Relaxed structures from a DFT study of these cases:
- the reaction O-H* + Hf(NMe2)4 → O-Hf(NMe2)3* + HNMe2 (Hf(NMe2)4 = tetrakis(dimethylamido)hafnium) at a full inhibitor layer of (dimethylamino)trimethylsilane (bound by SiMe3(NMe2) + H* → SiC3H9* + C2H7N; 3.0 per nm²), less one molecule per cell, on hydroxylated monoclinic ZrO2(-111), with 4.5 bridging OH per nm²
- tetrakis(dimethylamido)hafnium adsorbed on a full inhibitor layer of (dimethylamino)trimethylsilane (bound by SiMe3(NMe2) + H* → SiC3H9* + C2H7N; 3.0 per nm²), less one molecule per cell, on hydroxylated monoclinic ZrO2(-111), with 4.5 bridging OH per nm²
- the reaction O-[C3H9Si]* + Hf(NMe2)4 → O-Hf(NMe2)3* + [C3H9Si]NMe2 (Hf(NMe2)4 = tetrakis(dimethylamido)hafnium) at a full inhibitor layer of (dimethylamino)trimethylsilane (bound by SiMe3(NMe2) + H* → SiC3H9* + C2H7N; 3.0 per nm²), less one molecule per cell, on hydroxylated monoclinic ZrO2(-111), with 4.5 bridging OH per nm²
- the reaction O-H* + Hf(NMe2)4 → O-Hf(NMe2)3* + HNMe2 (Hf(NMe2)4 = tetrakis(dimethylamido)hafnium) at a full inhibitor layer of (dimethylamino)trimethylsilane (bound by SiMe3(NMe2) + H* → SiC3H9* + C2H7N; 3.0 per nm²) on hydroxylated monoclinic ZrO2(-111), with 4.5 bridging OH per nm²
- tetrakis(dimethylamido)hafnium adsorbed on a full inhibitor layer of (dimethylamino)trimethylsilane (bound by SiMe3(NMe2) + H* → SiC3H9* + C2H7N; 3.0 per nm²) on hydroxylated monoclinic ZrO2(-111), with 4.5 bridging OH per nm²
- the reaction O-[C3H9Si]* + Hf(NMe2)4 → O-Hf(NMe2)3* + [C3H9Si]NMe2 (Hf(NMe2)4 = tetrakis(dimethylamido)hafnium) at a full inhibitor layer of (dimethylamino)trimethylsilane (bound by SiMe3(NMe2) + H* → SiC3H9* + C2H7N; 3.0 per nm²) on hydroxylated monoclinic ZrO2(-111), with 4.5 bridging OH per nm²

They can include metastable forms and reference structures, such as a clean host or a free molecule. Learned potentials proposed many of the starting structures, and made any amorphous part.

A slab (C9H36O78Si3Zr36), relaxed in r2SCAN+rVV10 with the first 45 atoms held:
162
Lattice="11.9703 0 0 -4.9808 11.1149 0 0 0 27.5" pbc="T T F"
H 0.136 2.003 6.001
H 6.455 5.707 6.001
H 0.808 9.414 6
H 7.439 2.711 6.131
H 1.79 6.416 6.131
H -3.862 10.115 6.135
O -0.314 2.757 6.399
O 6.005 6.461 6.4
O 0.357 10.167 6.4
O 7.946 3.331 6.665
O 2.297 7.037 6.664
O -3.355 10.739 6.665
O 10.665 0.424 7.316
O 5.014 4.129 7.315
O -0.636 7.834 7.316
O 4.149 0.677 7.63
O 8.146 0.699 7.563
Zr 9.684 2.355 7.648
O -1.501 4.382 7.631
O 2.496 4.404 7.561
Zr 4.033 6.059 7.648
O -3.155 8.109 7.562
O 4.819 8.087 7.63
Zr -1.617 9.764 7.647
Zr 3.741 2.632 8.046
Zr -1.91 6.337 8.046
Zr 4.411 10.042 8.046
Zr 6.226 0.108 8.101
Zr 0.575 3.813 8.1
Zr 6.894 7.518 8.101
O 1.751 2.014 8.175
O 8.07 5.719 8.178
O 2.42 9.424 8.178
Zr 0.501 0.4 8.405
Zr 6.821 4.106 8.405
Zr 1.17 7.811 8.405
O 5.89 2.14 8.743
O 0.24 5.845 8.743
O 6.559 9.55 8.743
O -0.659 2.231 9.026
O 5.661 5.936 9.027
O 0.01 9.641 9.027
O 8.57 3.07 9.241
O 2.919 6.775 9.241
O -2.731 10.48 9.241
O 3.795 3.026 9.983
O -1.866 6.706 9.991
O 4.469 10.417 9.998
O 6.683 0.173 10.315
O 1.021 3.891 10.296
O 7.353 7.601 10.324
O 0.248 0.31 10.544
O 6.567 4.021 10.535
O 0.914 7.731 10.544
Zr -0.098 5.733 10.85
Zr 5.556 2.031 10.852
Zr 6.222 9.441 10.864
O 4.252 0.472 11.042
Zr -0.263 2.325 11.126
O -1.406 4.162 11.069
Zr 6.054 6.033 11.131
O 4.917 7.88 11.055
Zr 0.395 9.74 11.174
Zr 8.614 3.525 11.277
Zr 2.957 7.251 11.28
Zr -2.674 10.962 11.251
O 9.752 1.717 11.422
O 4.102 5.455 11.418
O -1.571 9.139 11.393
Zr 8.425 0.154 11.596
Zr 2.775 3.892 11.578
Zr -2.869 7.563 11.603
O 1.811 1.886 11.864
O 8.106 5.543 11.906
O 2.466 9.27 11.918
O 7.294 1.974 12.073
O 1.643 5.696 12.06
O -3.997 9.403 12.129
O 4.571 2.997 12.429
O -1.107 6.632 12.443
O 5.232 10.325 12.478
O -0.18 2.787 13.139
O 6.13 6.532 13.158
O 0.424 10.159 13.186
O -2.319 11.086 13.388
O 8.913 3.587 13.48
O 3.282 7.317 13.483
O 8.121 0.047 13.711
O 2.477 3.788 13.697
O -3.21 7.431 13.711
Zr 1.564 1.772 14.011
Zr 7.855 5.442 14.059
Zr 2.152 9.176 14.059
O 0.26 0.21 14.313
Zr -3.531 9.505 14.327
Zr 7.674 1.992 14.421
Zr 4.573 3.307 14.387
Zr 2.078 5.772 14.437
Zr -1.094 6.952 14.406
O 0.911 7.59 14.379
Zr 5.249 10.71 14.431
O 5.669 1.457 14.505
O 6.598 3.855 14.514
Zr -1.242 3.541 14.641
O 0.09 5.146 14.587
Zr 5.084 7.274 14.668
O -1.486 8.934 14.759
O 6.492 8.947 14.798
Zr -0.69 10.98 14.767
O 9.838 1.627 14.915
O 4.188 5.349 14.938
O -2.362 5.368 15.141
O 3.984 9.115 15.099
O 3.303 1.82 15.151
O 0.481 2.637 15.716
O 6.806 6.365 15.695
O 1.08 10.136 15.753
O -2.616 10.583 16.016
H 1.012 3.275 16.209
H 1.594 10.86 16.157
H 1.929 0.225 16.424
O 7.624 1.569 16.416
O 2.034 6 16.434
H -0.595 7.852 16.795
H -1.126 6.121 16.935
H 10.707 0.177 17.009
H 9.459 3.818 17.096
H 4.673 8.032 17.19
H 4.292 10.223 17.165
Si 6.78 6.613 17.326
H -3.068 7.92 17.307
H -1.143 2.692 17.361
C -0.55 6.93 17.394
H 4.299 6.334 17.545
H 7.5 8.963 17.526
C 4.812 11.089 17.584
Si 8.682 1.496 17.662
C 9.835 2.99 17.71
H 6.803 4.168 17.701
C 5.027 7.133 17.712
Si 1.231 6.482 17.77
C 7.93 7.997 17.799
H 2.187 8.762 17.761
C 7.139 5.045 18.262
H -1.071 7.176 18.324
H 8.202 4.928 18.469
C 1.944 8.032 18.538
H 0.718 4.198 18.606
H 5.148 10.799 18.584
H 9.957 3.398 18.717
H 4.982 7.407 18.77
H 8.116 8.009 18.877
C 1.248 5.071 18.998
H 2.833 7.855 19.14
H 7.094 0.457 19.241
C 7.692 1.373 19.241
H 2.272 4.764 19.225
H 6.617 5.052 19.222
H 1.187 8.488 19.183
H 7.008 2.216 19.352
H 0.766 5.349 19.939
H 8.339 1.345 20.121

A slab (C17H60HfN4O78Si3Zr36), relaxed in r2SCAN+rVV10 with the first 45 atoms held:
199
Lattice="11.9703 0 0 -4.9808 11.1149 0 0 0 30" pbc="T T F"
H 0.136 2.003 6.001
H 6.455 5.707 6.001
H 0.808 9.414 6
H 7.439 2.711 6.131
H 1.79 6.416 6.131
H -3.862 10.115 6.135
O -0.314 2.757 6.399
O 6.005 6.461 6.4
O 0.357 10.167 6.4
O 7.946 3.331 6.665
O 2.297 7.037 6.664
O -3.355 10.739 6.665
O 10.665 0.424 7.316
O 5.014 4.129 7.315
O -0.636 7.834 7.316
O 4.149 0.677 7.63
O 8.146 0.699 7.563
Zr 9.684 2.355 7.648
O -1.501 4.382 7.631
O 2.496 4.404 7.561
Zr 4.033 6.059 7.648
O -3.155 8.109 7.562
O 4.819 8.087 7.63
Zr -1.617 9.764 7.648
Zr 3.741 2.632 8.046
Zr -1.91 6.337 8.046
Zr 4.411 10.042 8.046
Zr 6.226 0.108 8.101
Zr 0.575 3.813 8.1
Zr 6.894 7.518 8.101
O 1.751 2.014 8.175
O 8.07 5.719 8.178
O 2.42 9.424 8.178
Zr 0.501 0.4 8.405
Zr 6.821 4.106 8.405
Zr 1.17 7.811 8.405
O 5.89 2.14 8.743
O 0.24 5.845 8.743
O 6.559 9.55 8.743
O -0.659 2.231 9.026
O 5.661 5.936 9.027
O 0.01 9.641 9.027
O 8.57 3.07 9.241
O 2.919 6.775 9.241
O -2.731 10.48 9.241
O 3.798 3.036 9.977
O -1.864 6.698 9.992
O 4.46 10.423 10.003
O 6.681 0.164 10.315
O 1.024 3.896 10.296
O 7.352 7.598 10.32
O 0.245 0.308 10.544
O 6.567 4.025 10.535
O 0.921 7.734 10.545
Zr 5.565 2.028 10.853
Zr -0.095 5.73 10.85
Zr 6.208 9.446 10.864
O 4.252 0.469 11.043
Zr -0.264 2.327 11.122
O -1.402 4.163 11.086
Zr 6.061 6.029 11.126
O 4.915 7.88 11.052
Zr 0.397 9.74 11.169
Zr -2.674 10.956 11.24
Zr 8.608 3.507 11.29
Zr 2.958 7.26 11.284
O 9.757 1.714 11.424
O 4.108 5.461 11.43
O -1.576 9.135 11.38
Zr 8.413 0.169 11.625
Zr 2.786 3.894 11.568
Zr -2.87 7.563 11.594
O 1.815 1.887 11.846
O 8.122 5.532 11.907
O 2.461 9.282 11.935
O 7.295 1.975 12.049
O 1.649 5.699 12.07
O -4.007 9.394 12.125
O 4.566 2.976 12.421
O -1.084 6.659 12.442
O 5.211 10.317 12.488
O -0.195 2.758 13.139
O 6.161 6.556 13.141
O 0.412 10.135 13.192
O -2.329 11.052 13.365
O 8.928 3.582 13.521
O 3.272 7.343 13.484
O 2.486 3.786 13.689
O -3.201 7.425 13.698
O 8.114 0.079 13.766
Zr 1.563 1.754 13.974
Zr 7.884 5.444 14.051
Zr 2.158 9.186 14.083
O 0.251 0.209 14.299
Zr -3.533 9.496 14.309
Zr 4.578 3.306 14.381
O 6.598 3.871 14.443
Zr 2.086 5.741 14.438
Zr -1.077 6.946 14.402
Zr 5.241 10.722 14.44
O 0.082 5.126 14.542
O 0.951 7.545 14.499
O 5.68 1.464 14.564
Zr 7.66 2.01 14.629
Zr -1.243 3.532 14.642
Zr 5.096 7.288 14.63
O -1.508 8.914 14.804
O 6.497 8.95 14.8
Zr -0.7 10.973 14.751
O 4.2 5.402 14.886
O 9.824 1.621 14.996
O 3.302 1.785 15.079
O 3.985 9.122 15.136
O -2.344 5.393 15.177
O 0.563 2.645 15.692
O 6.817 6.363 15.702
O 1.026 10.077 15.685
O -2.634 10.631 15.992
H 1.116 3.353 16.056
H 1.934 0.317 16.337
H 5.662 3.814 16.512
O 2.028 5.483 16.48
H 3.846 3.515 16.61
H 1.255 10.493 16.55
H 11.276 0.21 16.683
O 7.539 1.998 16.653
H -0.024 7.621 16.935
H 4.531 10.977 16.927
H 9.385 2.994 17.064
H -0.8 3.322 17.134
H -2.705 7.887 17.084
C 4.79 3.683 17.161
H -0.957 6.113 17.174
H 5.112 8.365 17.236
Si 7.026 6.766 17.283
H -3.99 9.066 17.282
C 10.481 0.006 17.411
H 4.612 4.658 17.638
H 4.565 6.716 17.569
C -0.211 6.784 17.619
C 8.314 8.074 17.587
C 10.267 3.11 17.7
H 8.173 4.652 17.715
H -0.59 9.594 17.723
C 5.357 7.443 17.775
H 1.68 8.833 17.845
Si 1.361 5.805 17.927
H 5.773 10.21 17.945
N 5.003 2.635 18.111
H 3.981 0.109 18.247
H 2.94 2.327 18.314
H 0.858 3.366 18.337
C 7.484 5.266 18.297
H 2.979 9.919 18.299
N 1.057 10.783 18.304
H 10.108 3.938 18.385
C -0.336 10.383 18.439
Hf 6.722 1.578 18.47
H -0.658 7.2 18.526
C 1.939 9.657 18.517
Si 10.474 1.473 18.555
H 6.619 4.654 18.557
H -3.436 8.123 18.659
H 5.297 7.678 18.841
H 0.919 1.19 18.925
C 3.819 2.546 18.94
C 0.914 4.279 18.922
H 3.009 7.538 18.859
H 7.984 5.567 19.222
C 2.51 6.627 19.163
H 3.618 3.5 19.445
H -0.048 4.418 19.419
H 3.28 5.905 19.45
H -0.55 9.997 19.448
H 1.886 9.279 19.547
C 0.048 1.222 19.586
N 9.035 1.382 19.622
H 3.911 1.772 19.699
H 1.656 4.113 19.703
H 4.331 10.399 19.856
H 8.715 3.451 20.046
H -0.005 0.249 20.081
H 1.922 6.838 20.063
H 0.244 1.985 20.338
C 9.095 0.163 20.461
N 6.196 1.79 20.532
C 9.051 2.545 20.55
H 6.098 3.893 20.514
H 8.144 0.015 20.969
H 10.057 2.72 20.952
H 1.015 10.855 20.966
H 9.879 0.256 21.222
C 5.921 3.047 21.184
C 5.846 0.717 21.43
H 8.371 2.347 21.373
H 4.873 3.112 21.525
H 4.785 0.772 21.739
H 6.54 3.208 22.085
H 6.432 0.735 22.37

A slab (C12H45HfN3O78Si2Zr36), relaxed in r2SCAN+rVV10 with the first 45 atoms held:
177
Lattice="11.9703 0 0 -4.9808 11.1149 0 0 0 30" pbc="T T F"
H 0.136 2.003 6.001
H 6.455 5.707 6.001
H 0.808 9.414 6
H 7.439 2.711 6.131
H 1.79 6.416 6.131
H -3.862 10.115 6.135
O -0.314 2.757 6.399
O 6.005 6.461 6.4
O 0.357 10.167 6.4
O 7.946 3.331 6.665
O 2.297 7.037 6.664
O -3.355 10.739 6.665
O 10.665 0.424 7.316
O 5.014 4.129 7.315
O -0.636 7.834 7.316
O 4.149 0.677 7.63
O 8.146 0.699 7.563
Zr 9.684 2.355 7.648
O -1.501 4.382 7.631
O 2.496 4.404 7.561
Zr 4.033 6.059 7.648
O -3.155 8.109 7.562
O 4.819 8.087 7.63
Zr -1.617 9.764 7.648
Zr 3.741 2.632 8.046
Zr -1.91 6.337 8.046
Zr 4.411 10.042 8.046
Zr 6.226 0.108 8.101
Zr 0.575 3.813 8.1
Zr 6.894 7.518 8.101
O 1.751 2.014 8.175
O 8.07 5.719 8.178
O 2.42 9.424 8.178
Zr 0.501 0.4 8.405
Zr 6.821 4.106 8.405
Zr 1.17 7.811 8.405
O 5.89 2.14 8.743
O 0.24 5.845 8.743
O 6.559 9.55 8.743
O -0.659 2.231 9.026
O 5.661 5.936 9.027
O 0.01 9.641 9.027
O 8.57 3.07 9.241
O 2.919 6.775 9.241
O -2.731 10.48 9.241
O 3.801 3.04 9.979
O -1.862 6.71 9.989
O 4.466 10.423 9.997
O 6.685 0.176 10.315
O 1.024 3.893 10.296
O 7.354 7.602 10.318
O 0.245 0.309 10.543
O 6.565 4.023 10.537
O 0.918 7.735 10.545
Zr -0.094 5.734 10.849
Zr 5.557 2.031 10.853
Zr 6.22 9.44 10.858
O 4.25 0.469 11.019
O 4.912 7.88 11.035
Zr -0.267 2.326 11.123
O -1.405 4.163 11.06
Zr 6.056 6.034 11.133
Zr 0.397 9.744 11.172
Zr 8.613 3.527 11.275
Zr 2.958 7.261 11.287
Zr -2.673 10.962 11.251
O 9.75 1.719 11.426
O 4.112 5.453 11.45
O -1.565 9.138 11.399
Zr 8.417 0.158 11.604
Zr 2.777 3.889 11.573
Zr -2.869 7.565 11.596
O 1.807 1.887 11.856
O 8.115 5.548 11.9
O 2.458 9.281 11.925
O 7.292 1.98 12.072
O 1.649 5.7 12.061
O -3.997 9.4 12.125
O 4.538 2.933 12.435
O -1.103 6.632 12.44
O 5.22 10.315 12.471
O -0.187 2.784 13.136
O 6.162 6.61 13.139
O 0.439 10.21 13.188
O -2.311 11.077 13.375
O 8.949 3.596 13.48
O 3.29 7.35 13.488
O 8.121 0.078 13.731
O 2.477 3.796 13.694
O -3.198 7.434 13.706
Zr 1.566 1.766 13.996
Zr 7.877 5.465 14.052
Zr 2.155 9.202 14.088
O 0.273 0.207 14.295
O 6.559 3.915 14.273
Zr -3.511 9.51 14.319
Zr 7.701 2.058 14.429
Zr 4.57 3.33 14.382
Zr 2.085 5.766 14.425
Zr -1.08 6.951 14.401
O 0.931 7.568 14.388
Zr 5.259 10.72 14.415
Zr -1.233 3.532 14.648
O 0.09 5.136 14.577
Zr 5.1 7.3 14.646
O 5.717 1.509 14.694
O -1.486 8.93 14.764
O 6.51 8.96 14.818
Zr -0.67 10.987 14.776
O 4.2 5.386 14.9
O 9.85 1.592 14.959
O 3.301 1.806 15.104
O 3.999 9.144 15.129
O -2.347 5.376 15.167
O 0.47 2.625 15.718
O 6.804 6.355 15.706
O 1.033 10.048 15.717
O -2.576 10.622 16.007
H 1.008 3.274 16.189
H 1.979 0.283 16.389
O 7.78 2.46 16.407
O 2.039 5.76 16.453
H 1.419 10.486 16.551
H 5.233 4.049 16.802
H -0.155 7.83 16.854
H 3.609 3.289 16.987
H -1.127 6.31 16.971
H -2.838 8.081 17.01
Si 7.001 6.764 17.295
H 7.749 9.125 17.315
H 5.103 8.353 17.373
C 4.5 3.657 17.521
H 4.499 6.689 17.525
C -0.378 6.945 17.463
C 8.197 8.163 17.568
H 3.204 9.388 17.609
H 8.304 4.72 17.71
H 3.954 10.978 17.68
Si 1.168 5.94 17.814
C 5.308 7.37 17.813
H -0.154 3.794 17.949
Hf 6.988 1.941 18.069
H 4.17 4.532 18.1
C 3.189 10.343 18.147
N 1.879 10.974 18.056
C 7.565 5.289 18.281
H 9.915 2.284 18.423
N 5.098 2.642 18.354
H -0.858 7.31 18.375
H 0.825 9.187 18.435
C 0.644 4.28 18.513
H 6.731 4.629 18.537
H 1.487 3.584 18.564
H -3.495 8.206 18.626
H -0.114 10.661 18.652
C 0.876 10.22 18.794
H 5.234 7.503 18.896
H 2.625 7.688 18.884
H 3.295 1.773 19.044
H 8.03 5.593 19.222
C 2.157 6.751 19.181
H 3.494 10.168 19.189
C 4.216 2.237 19.427
C 9.628 2.504 19.457
H 0.276 4.413 19.534
H 2.947 6.084 19.536
N 8.209 2.304 19.653
H 9.922 3.545 19.665
H 1.093 10.183 19.873
H 1.5 6.96 20.031
H 4.701 1.505 20.08
H 10.232 1.857 20.111
H 3.917 3.093 20.051
C 7.803 2.608 21.004
H 6.724 2.479 21.127
H 8.041 3.65 21.276
H 8.302 1.959 21.739
